Relaxed structures from a DFT study of Co(acac)3 adsorbed on Co/Si-terminated CoSi(100)

They can include metastable forms and reference structures, such as a clean host or a free molecule. Learned potentials proposed many of the starting structures, and made any amorphous part.

A slab (C15Co65H21O6Si64), relaxed in rev-vdW-DF2 with the first 64 atoms held:
171
Lattice="12.4992 0 0 0 12.4992 0 0 0 27.5" pbc="T T F"
Co 0 2.219 6
Co 6.25 2.219 6
Co 3.125 5.344 6
Co 9.374 5.344 6
Co 0 8.469 6
Co 6.25 8.469 6
Co 3.125 11.594 6
Co 9.374 11.594 6
Si 0.983 0 6.055
Si 7.232 0 6.055
Si 4.107 3.125 6.055
Si 10.357 3.125 6.055
Si 0.983 6.25 6.055
Si 7.232 6.25 6.055
Si 4.107 9.374 6.055
Si 10.357 9.374 6.055
Si 4.687 0.58 6.874
Si 10.937 0.58 6.874
Co 2.468 1.562 6.929
Co 8.718 1.562 6.929
Si 1.562 3.704 6.874
Si 7.812 3.704 6.874
Co 5.593 4.687 6.929
Co 11.842 4.687 6.929
Si 4.687 6.829 6.874
Si 10.937 6.829 6.874
Co 2.468 7.812 6.929
Co 8.718 7.812 6.929
Si 1.562 9.954 6.874
Si 7.812 9.954 6.874
Co 5.593 10.937 6.929
Co 11.842 10.937 6.929
Co 4.687 2.468 8.21
Co 10.937 2.468 8.21
Co 1.562 5.593 8.21
Co 7.812 5.593 8.21
Co 4.687 8.718 8.21
Co 10.937 8.718 8.21
Co 1.562 11.842 8.21
Co 7.812 11.842 8.21
Si 0.58 1.562 8.264
Si 6.829 1.562 8.264
Si 3.704 4.687 8.264
Si 9.954 4.687 8.264
Si 0.58 7.812 8.264
Si 6.829 7.812 8.264
Si 3.704 10.937 8.264
Si 9.954 10.937 8.264
Co 5.344 0 9.138
Co 11.594 0 9.138
Si 3.125 0.983 9.084
Si 9.374 0.983 9.084
Co 2.219 3.125 9.138
Co 8.469 3.125 9.138
Si 0 4.107 9.084
Si 6.25 4.107 9.084
Co 5.344 6.25 9.138
Co 11.594 6.25 9.138
Si 3.125 7.232 9.084
Si 9.374 7.232 9.084
Co 2.219 9.374 9.138
Co 8.469 9.374 9.138
Si 0 10.357 9.084
Si 6.25 10.357 9.084
Co 0.012 2.225 10.428
Co 6.264 2.218 10.427
Co 3.145 5.34 10.416
Co 9.402 5.356 10.434
Co 0.009 8.454 10.425
Co 6.267 8.469 10.421
Co 3.129 11.588 10.423
Co 9.386 11.589 10.427
Si 7.234 0.003 10.485
Si 4.112 3.125 10.494
Si 10.361 3.127 10.496
Si 0.988 6.248 10.48
Si 7.245 6.254 10.489
Si 4.106 9.376 10.482
Si 10.355 9.364 10.5
Si 0.977 12.493 10.496
Si 4.685 0.575 11.299
Si 10.945 0.567 11.305
Co 2.482 1.525 11.306
Co 8.734 1.542 11.313
Si 1.589 3.69 11.286
Si 7.821 3.697 11.304
Co 5.615 4.666 11.309
Co 11.853 4.683 11.345
Si 4.696 6.82 11.292
Si 10.968 6.814 11.33
Co 2.486 7.783 11.301
Si 1.56 9.936 11.298
Si 7.825 9.949 11.326
Co 5.596 10.925 11.292
Co 11.848 10.9 11.31
Co 8.731 7.811 11.37
Co 4.737 2.493 12.609
Co 10.98 2.482 12.62
Co 1.625 5.604 12.58
Co 7.879 5.616 12.595
Co 10.954 8.697 12.625
Co 4.731 8.75 12.594
Co 1.596 11.843 12.613
Co 7.837 11.863 12.599
Si 6.856 1.548 12.84
Si 9.983 4.671 12.844
Si 0.588 7.766 12.823
Si 6.854 7.82 12.767
Si 3.719 10.919 12.842
Si 9.954 10.889 12.838
Si 0.614 1.516 12.869
Si 3.751 4.68 12.862
Co 2.234 3.065 13.381
Co 8.463 3.074 13.42
Si 0.134 4.002 13.422
Co 5.353 6.218 13.401
Si 3.236 7.198 13.447
Co 2.198 9.305 13.402
Si 6.284 10.355 13.434
Co 11.57 12.423 13.412
Co 5.32 12.463 13.414
Si 3.216 0.942 13.473
Si 9.461 0.928 13.455
Si 6.354 4.089 13.471
Si 0.078 10.28 13.457
Co 11.631 6.13 13.571
Si 9.485 7.144 13.563
Co 8.404 9.326 13.609
H 6.292 7.025 15.293
O 9.009 7.167 15.284
C 8.08 8.265 15.341
H 1.727 6.137 15.454
H 11.004 11.474 15.535
O 11.683 6.385 15.583
C 8.651 9.536 15.689
C 6.748 7.837 15.899
H 6.038 8.677 15.925
H 7.955 10.34 15.943
C 12.322 5.29 16
H 1.822 4.451 16.055
H 8.937 2.666 16.162
C 1.305 5.416 16.163
C 9.979 9.722 16.201
C 10.458 11.117 16.446
C 11.651 4.166 16.487
O 10.805 8.792 16.494
H 12.225 3.249 16.624
H 9.625 11.814 16.603
C 10.288 4.162 16.838
Co 10.257 6.975 16.752
H 6.898 7.441 16.913
O 9.59 5.221 17.013
C 9.557 2.869 17.057
H 10.25 2.027 17.18
H 1.467 5.797 17.187
H 11.165 11.142 17.286
H 8.88 2.947 17.918
O 8.922 7.587 17.927
O 11.58 6.809 18.087
C 9.101 7.889 19.157
C 11.467 7.213 19.294
H 7.507 9.312 19.303
H 1.028 7.65 19.661
H 7.073 7.672 19.81
C 7.873 8.427 19.846
C 10.304 7.754 19.859
H 0.538 6.008 20.112
C 0.219 7.061 20.119
H 10.331 8.058 20.903
H 8.071 8.695 20.889
H 0.072 7.39 21.154

A slab (C15Co65H21O6Si64, net moment 3.1 μB), relaxed in rev-vdW-DF2 with the first 64 atoms held:
171
Lattice="12.4992 0 0 0 12.4992 0 0 0 27.5" pbc="T T F"
Co 0 2.219 6
Co 6.25 2.219 6
Co 3.125 5.344 6
Co 9.374 5.344 6
Co 0 8.469 6
Co 6.25 8.469 6
Co 3.125 11.594 6
Co 9.374 11.594 6
Si 0.983 0 6.055
Si 7.232 0 6.055
Si 4.107 3.125 6.055
Si 10.357 3.125 6.055
Si 0.983 6.25 6.055
Si 7.232 6.25 6.055
Si 4.107 9.374 6.055
Si 10.357 9.374 6.055
Si 4.687 0.58 6.874
Si 10.937 0.58 6.874
Co 2.468 1.562 6.929
Co 8.718 1.562 6.929
Si 1.562 3.704 6.874
Si 7.812 3.704 6.874
Co 5.593 4.687 6.929
Co 11.842 4.687 6.929
Si 4.687 6.829 6.874
Si 10.937 6.829 6.874
Co 2.468 7.812 6.929
Co 8.718 7.812 6.929
Si 1.562 9.954 6.874
Si 7.812 9.954 6.874
Co 5.593 10.937 6.929
Co 11.842 10.937 6.929
Co 4.687 2.468 8.21
Co 10.937 2.468 8.21
Co 1.562 5.593 8.21
Co 7.812 5.593 8.21
Co 4.687 8.718 8.21
Co 10.937 8.718 8.21
Co 1.562 11.842 8.21
Co 7.812 11.842 8.21
Si 0.58 1.562 8.264
Si 6.829 1.562 8.264
Si 3.704 4.687 8.264
Si 9.954 4.687 8.264
Si 0.58 7.812 8.264
Si 6.829 7.812 8.264
Si 3.704 10.937 8.264
Si 9.954 10.937 8.264
Co 5.344 0 9.138
Co 11.594 0 9.138
Si 3.125 0.983 9.084
Si 9.374 0.983 9.084
Co 2.219 3.125 9.138
Co 8.469 3.125 9.138
Si 0 4.107 9.084
Si 6.25 4.107 9.084
Co 5.344 6.25 9.138
Co 11.594 6.25 9.138
Si 3.125 7.232 9.084
Si 9.374 7.232 9.084
Co 2.219 9.374 9.138
Co 8.469 9.374 9.138
Si 0 10.357 9.084
Si 6.25 10.357 9.084
Co 0.039 2.218 10.416
Co 6.26 2.228 10.435
Co 3.142 5.334 10.422
Co 9.402 5.348 10.395
Si 7.23 6.255 10.446
Co 6.256 8.469 10.426
Co 12.493 8.451 10.431
Co 3.141 11.602 10.429
Co 9.382 11.595 10.43
Si 7.232 0.014 10.51
Si 4.127 3.124 10.527
Si 10.37 3.116 10.466
Si 0.981 6.245 10.488
Si 4.102 9.386 10.479
Si 10.348 9.356 10.512
Si 0.989 12.494 10.497
Si 10.958 0.54 11.297
Si 4.708 0.605 11.317
Co 2.514 1.533 11.318
Si 1.599 3.69 11.294
Si 7.803 3.674 11.319
Co 11.869 4.676 11.32
Si 4.703 6.815 11.317
Si 10.942 6.807 11.341
Co 2.458 7.789 11.279
Co 8.72 7.793 11.3
Si 1.553 9.938 11.296
Si 7.805 9.962 11.294
Co 5.595 10.932 11.302
Co 11.848 10.883 11.32
Co 8.73 1.56 11.352
Co 5.593 4.688 11.351
Co 11.028 2.447 12.544
Co 7.84 5.596 12.486
Co 1.603 5.606 12.613
Co 4.7 8.756 12.582
Co 1.611 11.846 12.615
Co 7.862 11.87 12.63
Co 4.817 2.542 12.709
Si 9.963 4.668 12.67
Co 10.922 8.657 12.66
Si 0.641 1.516 12.844
Si 6.817 7.787 12.773
Si 6.92 1.596 12.945
Si 3.751 4.678 12.851
Si 0.545 7.741 12.884
Si 3.737 10.927 12.887
Si 9.979 10.885 12.877
Co 2.246 3.068 13.407
Si 0.14 3.975 13.422
Si 3.169 7.211 13.376
Co 2.181 9.311 13.393
Co 8.398 9.34 13.398
Si 6.302 10.33 13.448
Co 11.607 12.417 13.404
Co 5.355 12.479 13.406
Si 9.517 0.904 13.471
Si 3.259 0.955 13.473
Co 8.671 3.046 13.51
Co 5.333 6.198 13.539
Si 0.076 10.274 13.471
Co 11.508 6.017 13.635
Si 9.308 7.212 13.555
Si 6.513 4.168 13.713
C 10.078 5.409 15.052
O 9.063 6.397 15.084
C 9.558 3.992 15.161
H 12.115 6.363 15.241
C 8.239 3.484 15.431
O 7.092 4.331 15.418
H 10.351 3.315 15.499
O 5.574 6.548 15.486
H 3.092 6.065 15.812
C 11.281 5.814 15.857
H 7.165 1.748 16.142
C 4.797 7.351 16.167
H 11.794 4.973 16.338
H 8.928 1.688 16.433
C 8.049 2.348 16.407
H 2.664 7.726 16.365
Co 7.357 6.11 16.524
C 3.391 6.905 16.454
H 7.723 10.715 16.488
H 10.995 6.584 16.587
O 7.587 8.095 16.616
C 5.26 8.555 16.695
C 6.624 8.911 16.801
H 4.519 9.246 17.1
C 7.007 10.307 17.219
H 6.141 10.977 17.284
H 7.885 2.766 17.417
H 3.38 6.546 17.498
O 8.854 5.489 17.653
O 6.063 5.695 17.988
H 7.521 10.27 18.192
H 10.561 3.824 18.834
C 8.795 5.035 18.849
C 6.328 5.209 19.137
C 10.12 4.625 19.447
H 10.816 5.477 19.415
H 4.43 4.299 19.531
C 7.618 4.881 19.598
C 5.136 4.976 20.035
H 4.612 5.93 20.197
H 10.026 4.274 20.481
H 7.707 4.469 20.603
H 5.415 4.55 21.006

A slab (C15Co65H21O6Si64), relaxed in rev-vdW-DF2 with the first 64 atoms held:
171
Lattice="12.4992 0 0 0 12.4992 0 0 0 27.5" pbc="T T F"
Co 0 2.219 6
Co 6.25 2.219 6
Co 3.125 5.344 6
Co 9.374 5.344 6
Co 0 8.469 6
Co 6.25 8.469 6
Co 3.125 11.594 6
Co 9.374 11.594 6
Si 0.983 0 6.055
Si 7.232 0 6.055
Si 4.107 3.125 6.055
Si 10.357 3.125 6.055
Si 0.983 6.25 6.055
Si 7.232 6.25 6.055
Si 4.107 9.374 6.055
Si 10.357 9.374 6.055
Si 4.687 0.58 6.874
Si 10.937 0.58 6.874
Co 2.468 1.562 6.929
Co 8.718 1.562 6.929
Si 1.562 3.704 6.874
Si 7.812 3.704 6.874
Co 5.593 4.687 6.929
Co 11.842 4.687 6.929
Si 4.687 6.829 6.874
Si 10.937 6.829 6.874
Co 2.468 7.812 6.929
Co 8.718 7.812 6.929
Si 1.562 9.954 6.874
Si 7.812 9.954 6.874
Co 5.593 10.937 6.929
Co 11.842 10.937 6.929
Co 4.687 2.468 8.21
Co 10.937 2.468 8.21
Co 1.562 5.593 8.21
Co 7.812 5.593 8.21
Co 4.687 8.718 8.21
Co 10.937 8.718 8.21
Co 1.562 11.842 8.21
Co 7.812 11.842 8.21
Si 0.58 1.562 8.264
Si 6.829 1.562 8.264
Si 3.704 4.687 8.264
Si 9.954 4.687 8.264
Si 0.58 7.812 8.264
Si 6.829 7.812 8.264
Si 3.704 10.937 8.264
Si 9.954 10.937 8.264
Co 5.344 0 9.138
Co 11.594 0 9.138
Si 3.125 0.983 9.084
Si 9.374 0.983 9.084
Co 2.219 3.125 9.138
Co 8.469 3.125 9.138
Si 0 4.107 9.084
Si 6.25 4.107 9.084
Co 5.344 6.25 9.138
Co 11.594 6.25 9.138
Si 3.125 7.232 9.084
Si 9.374 7.232 9.084
Co 2.219 9.374 9.138
Co 8.469 9.374 9.138
Si 0 10.357 9.084
Si 6.25 10.357 9.084
Co 0.012 2.225 10.428
Co 6.264 2.218 10.427
Co 3.145 5.34 10.416
Co 9.402 5.356 10.434
Co 0.009 8.454 10.425
Co 6.267 8.469 10.421
Co 3.129 11.588 10.423
Co 9.386 11.588 10.428
Si 7.234 0.003 10.485
Si 4.112 3.125 10.494
Si 10.361 3.127 10.496
Si 0.988 6.248 10.48
Si 7.244 6.254 10.489
Si 4.106 9.376 10.481
Si 10.354 9.364 10.501
Si 0.977 12.493 10.496
Si 4.685 0.575 11.299
Si 10.945 0.566 11.306
Co 2.482 1.525 11.306
Co 8.734 1.541 11.314
Si 1.589 3.689 11.286
Si 7.821 3.696 11.303
Co 5.615 4.666 11.309
Co 11.853 4.683 11.345
Si 4.695 6.82 11.291
Si 10.968 6.814 11.33
Co 2.486 7.783 11.301
Si 1.56 9.936 11.298
Si 7.825 9.948 11.326
Co 5.596 10.925 11.292
Co 11.848 10.9 11.31
Co 8.731 7.811 11.37
Co 4.737 2.492 12.609
Co 10.98 2.482 12.62
Co 1.624 5.604 12.579
Co 7.878 5.614 12.593
Co 10.953 8.696 12.626
Co 4.73 8.75 12.593
Co 1.596 11.843 12.613
Co 7.838 11.862 12.6
Si 6.856 1.547 12.84
Si 9.982 4.67 12.842
Si 0.588 7.766 12.824
Si 6.853 7.819 12.765
Si 3.719 10.919 12.842
Si 9.954 10.888 12.841
Si 0.614 1.516 12.869
Si 3.751 4.679 12.863
Co 2.234 3.064 13.381
Co 8.463 3.072 13.42
Si 0.134 4.002 13.422
Co 5.353 6.218 13.401
Si 3.235 7.198 13.446
Co 2.198 9.304 13.402
Si 6.284 10.354 13.434
Co 11.57 12.423 13.413
Co 5.32 12.463 13.414
Si 3.216 0.942 13.473
Si 9.462 0.927 13.455
Si 6.354 4.089 13.471
Si 0.077 10.281 13.458
Co 11.631 6.129 13.572
Si 9.484 7.142 13.561
Co 8.404 9.323 13.611
H 6.286 7.016 15.285
O 9.001 7.158 15.281
C 8.073 8.257 15.339
H 1.721 6.154 15.458
H 10.995 11.453 15.545
O 11.675 6.381 15.582
C 8.648 9.525 15.693
C 6.738 7.831 15.891
H 6.029 8.671 15.909
H 7.954 10.331 15.946
H 1.828 4.464 16.045
C 12.322 5.287 15.989
H 8.928 2.642 16.156
C 1.303 5.424 16.16
C 9.972 9.702 16.218
C 11.658 4.152 16.466
O 10.788 8.767 16.522
C 10.459 11.095 16.461
H 12.239 3.239 16.596
H 9.629 11.793 16.629
C 10.295 4.134 16.813
Co 10.241 6.946 16.752
H 6.882 7.439 16.907
C 9.577 2.833 17.033
O 9.584 5.186 16.987
H 10.277 1.993 17.121
H 1.457 5.799 17.187
H 11.174 11.116 17.294
H 8.927 2.894 17.917
O 8.893 7.528 17.928
O 11.55 6.747 18.095
C 9.006 7.623 19.198
C 11.37 6.942 19.344
H 7.395 9.011 19.462
H 6.957 7.317 19.736
H 0.904 7.357 19.867
C 10.168 7.355 19.933
C 7.747 8.065 19.899
H 0.434 5.658 20.043
C 0.091 6.692 20.193
H 10.137 7.482 21.013
H 7.902 8.196 20.977
H 12.391 6.858 21.258

A slab (C15Co65H21O6Si64, net moment 3 μB), relaxed in rev-vdW-DF2 with the first 64 atoms held:
171
Lattice="12.4992 0 0 0 12.4992 0 0 0 27.5" pbc="T T F"
Co 0 2.219 6
Co 6.25 2.219 6
Co 3.125 5.344 6
Co 9.374 5.344 6
Co 0 8.469 6
Co 6.25 8.469 6
Co 3.125 11.594 6
Co 9.374 11.594 6
Si 0.983 0 6.055
Si 7.232 0 6.055
Si 4.107 3.125 6.055
Si 10.357 3.125 6.055
Si 0.983 6.25 6.055
Si 7.232 6.25 6.055
Si 4.107 9.374 6.055
Si 10.357 9.374 6.055
Si 4.687 0.58 6.874
Si 10.937 0.58 6.874
Co 2.468 1.562 6.929
Co 8.718 1.562 6.929
Si 1.562 3.704 6.874
Si 7.812 3.704 6.874
Co 5.593 4.687 6.929
Co 11.842 4.687 6.929
Si 4.687 6.829 6.874
Si 10.937 6.829 6.874
Co 2.468 7.812 6.929
Co 8.718 7.812 6.929
Si 1.562 9.954 6.874
Si 7.812 9.954 6.874
Co 5.593 10.937 6.929
Co 11.842 10.937 6.929
Co 4.687 2.468 8.21
Co 10.937 2.468 8.21
Co 1.562 5.593 8.21
Co 7.812 5.593 8.21
Co 4.687 8.718 8.21
Co 10.937 8.718 8.21
Co 1.562 11.842 8.21
Co 7.812 11.842 8.21
Si 0.58 1.562 8.264
Si 6.829 1.562 8.264
Si 3.704 4.687 8.264
Si 9.954 4.687 8.264
Si 0.58 7.812 8.264
Si 6.829 7.812 8.264
Si 3.704 10.937 8.264
Si 9.954 10.937 8.264
Co 5.344 0 9.138
Co 11.594 0 9.138
Si 3.125 0.983 9.084
Si 9.374 0.983 9.084
Co 2.219 3.125 9.138
Co 8.469 3.125 9.138
Si 0 4.107 9.084
Si 6.25 4.107 9.084
Co 5.344 6.25 9.138
Co 11.594 6.25 9.138
Si 3.125 7.232 9.084
Si 9.374 7.232 9.084
Co 2.219 9.374 9.138
Co 8.469 9.374 9.138
Si 0 10.357 9.084
Si 6.25 10.357 9.084
Co 0.019 2.22 10.429
Co 6.267 2.234 10.429
Co 3.144 5.338 10.433
Co 9.378 5.335 10.421
Co 0.01 8.466 10.423
Co 6.265 8.459 10.424
Co 3.144 11.609 10.427
Co 9.392 11.592 10.423
Si 0.988 0.012 10.495
Si 7.237 0 10.489
Si 4.11 3.129 10.511
Si 10.357 3.125 10.492
Si 0.985 6.245 10.48
Si 7.224 6.234 10.503
Si 4.111 9.375 10.47
Si 10.358 9.375 10.489
Si 4.713 0.568 11.289
Si 10.948 0.571 11.299
Co 8.74 1.527 11.31
Si 1.582 3.697 11.333
Si 7.818 3.687 11.308
Co 11.855 4.67 11.297
Si 4.711 6.817 11.32
Si 10.937 6.821 11.293
Co 2.472 7.795 11.283
Co 8.731 7.777 11.301
Si 1.564 9.948 11.293
Si 7.828 9.94 11.294
Co 5.617 10.901 11.298
Co 11.86 10.914 11.307
Co 2.477 1.56 11.388
Co 5.589 4.674 11.41
Co 4.71 2.435 12.615
Co 10.99 2.498 12.608
Co 1.609 5.632 12.603
Co 7.813 5.573 12.617
Co 10.98 8.74 12.606
Co 4.723 8.751 12.579
Co 1.611 11.847 12.594
Co 7.876 11.852 12.6
Si 0.607 1.552 12.817
Si 3.723 4.679 12.827
Si 9.964 4.682 12.844
Si 0.602 7.808 12.844
Si 6.852 7.795 12.808
Si 3.738 10.92 12.824
Si 6.858 1.55 12.864
Si 9.995 10.915 12.854
Co 8.478 3.056 13.391
Si 0.065 4.106 13.435
Co 11.578 6.213 13.403
Si 3.196 7.215 13.399
Si 9.463 7.185 13.444
Co 2.216 9.326 13.404
Co 8.463 9.311 13.4
Co 5.401 12.409 13.361
Co 11.596 12.453 13.405
Si 3.261 0.841 13.546
Si 9.487 0.937 13.465
Si 0.095 10.323 13.47
Si 6.361 10.291 13.45
Co 2.193 3.071 13.574
Si 6.298 3.944 13.614
Co 5.37 6.275 13.602
O 5.793 4.183 15.313
C 6.207 5.541 15.398
C 2.722 0.839 15.515
C 1.984 2.137 15.508
O 2.677 3.258 15.472
H 8.317 5.013 15.504
C 5.276 6.596 15.648
H 2.061 12.469 15.621
H 12.454 1.387 15.741
H 5.754 7.574 15.789
H 7.952 6.715 15.929
C 7.588 5.679 15.987
H 3.592 8.619 16.032
H 3.923 11.022 15.98
H 0.157 3.14 16.072
C 3.984 0.68 16.235
C 0.627 2.151 16.165
C 4.006 6.504 16.341
O 4.775 1.613 16.505
C 4.371 11.779 16.64
Co 4.244 3.565 16.723
O 3.484 5.442 16.74
H 2.233 7.657 16.722
C 3.321 7.799 16.712
H 5.464 11.674 16.657
H 7.498 5.386 17.048
H 0.777 1.936 17.237
H 3.639 8.072 17.733
H 3.993 11.607 17.663
O 5.658 3.905 18.052
O 3.005 2.961 18.199
H 7.859 3.015 19.231
C 5.747 3.338 19.196
C 3.395 2.525 19.33
H 1.958 0.96 19.631
C 4.705 2.647 19.836
C 7.088 3.464 19.875
H 7.343 4.528 19.99
C 2.339 1.843 20.169
H 1.488 2.526 20.308
H 4.908 2.228 20.821
H 7.11 2.98 20.859
H 2.716 1.528 21.15
